Relaxed surfaces of SrSn3Se4 (R-3m)

Miller indices refer to the conventional cell with roughly a = 4.3 Å, c = 41.8 Å. A slab's termination, or an adsorbate's site, needn't be the most stable one. Unless it was free, the lattice is the bulk crystal's, which may come from another functional.

A (12-38) slab (32 Se, 24 Sn and 8 Sr atoms), relaxed in r2SCAN+rVV10:
64
Lattice="11.358 0 0 3.2451 14.5302 0 0 0 24.9494" pbc="T T F"
Se 2.481 8.426 7.664
Sn 4.758 6.749 7.808
Sn 11.176 10.485 7.787
Se 8.873 12.132 7.805
Se 7.372 4.838 7.884
Sr 6.641 14.189 7.923
Se 0.943 1.366 7.957
Sn 9.737 3.077 8.006
Sn 12.117 6.576 8.711
Se 9.908 8.343 8.696
Sn 5.674 2.934 8.869
Se 3.39 4.624 8.852
Se 5.017 11.861 8.924
Sn 7.276 10.237 9
Sr 13.884 13.571 8.967
Se 8.28 0.962 9.095
Sn 3.167 9.332 10.177
Sn 7.981 5.75 10.336
Se 5.475 7.568 10.345
Se 12.049 11.322 10.32
Sn 1.565 2.165 10.453
Se 10.385 4.057 10.461
Sr 9.728 13.331 10.484
Se 3.966 0.56 10.715
Se 12.841 7.291 11.263
Se 6.353 3.701 11.403
Sn 3.939 5.497 11.435
Sn 10.546 9.02 11.489
Se 8.083 10.941 11.579
Se 11.316 0.135 11.701
Sn 8.955 1.951 11.659
Sr 5.621 12.726 11.801
Sr 13.039 12.348 13.149
Se 4.099 10.409 13.248
Sn 6.459 8.593 13.29
Se 10.577 14.133 13.37
Sn 4.869 1.524 13.46
Sn 11.475 5.048 13.514
Se 9.061 6.843 13.546
Se 2.573 3.253 13.686
Se 11.448 9.984 14.235
Se 5.029 6.487 14.488
Sn 2.492 8.379 14.497
Sr 8.931 11.744 14.465
Se 9.94 2.976 14.605
Sn 7.433 4.794 14.613
Se 6.61 13.752 14.629
Sn 0.89 1.212 14.773
Sn 8.139 0.307 15.949
Se 7.134 9.582 15.854
Sr 4.776 11.504 15.982
Se 13.642 13.214 16.025
Se 12.025 5.92 16.098
Sn 9.741 7.61 16.08
Sn 3.298 3.968 16.238
Se 5.507 2.201 16.253
Sn 5.678 7.467 16.944
Se 3.113 9.178 16.992
Sr 12.018 10.885 17.027
Sn 10.656 3.795 17.142
Se 8.042 5.706 17.065
Se 9.787 12.942 17.145
Sn 4.238 0.059 17.162
Se 1.575 2.118 17.285

A (01-18) slab (24 Se, 18 Sn and 6 Sr atoms), relaxed in r2SCAN+rVV10 with the first 16 atoms held:
48
Lattice="4.2929 0 0 0 17.1865 0 0 0 30.6868" pbc="T T F"
Sn 0 0.015 13.825
Se 2.146 2.128 13.8
Sn 0 4.239 13.774
Se 2.146 6.391 13.776
Sr 0 8.608 13.825
Se 2.146 15.088 13.85
Se 2.146 10.825 13.874
Sn 0 12.977 13.876
Sn 2.146 2.094 16.811
Se 0 4.246 16.813
Se 0 17.17 16.837
Sr 2.146 6.463 16.862
Se 0 8.681 16.91
Sn 2.146 10.833 16.913
Se 0 12.943 16.886
Sn 2.146 15.057 16.862
Se 2.146 10.755 7.702
Sr 0 12.972 7.729
Sn 0 0.222 7.755
Se 2.146 2.213 7.821
Sn 0 4.477 7.804
Se 2.146 6.459 7.805
Sn 0 8.717 7.844
Se 2.146 15.117 7.82
Se 0 0.118 10.522
Sn 2.146 2.16 10.575
Se 0 4.365 10.571
Sn 2.146 6.402 10.601
Se 0 8.664 10.615
Sn 2.146 15.131 10.591
Sr 2.146 10.862 10.76
Se 0 13.054 10.759
Se 2.146 2.018 19.928
Sr 0 4.209 19.927
Se 2.146 6.407 20.071
Sn 0 8.67 20.086
Se 2.146 10.707 20.116
Sn 0 12.911 20.111
Sn 0 17.127 20.096
Se 2.146 14.953 20.165
Sn 2.146 6.354 22.842
Se 0 8.613 22.882
Sn 2.146 10.595 22.883
Se 0 12.859 22.866
Sn 2.146 14.85 22.932
Se 0 17.141 22.867
Sr 2.146 2.1 22.958
Se 0 4.317 22.985
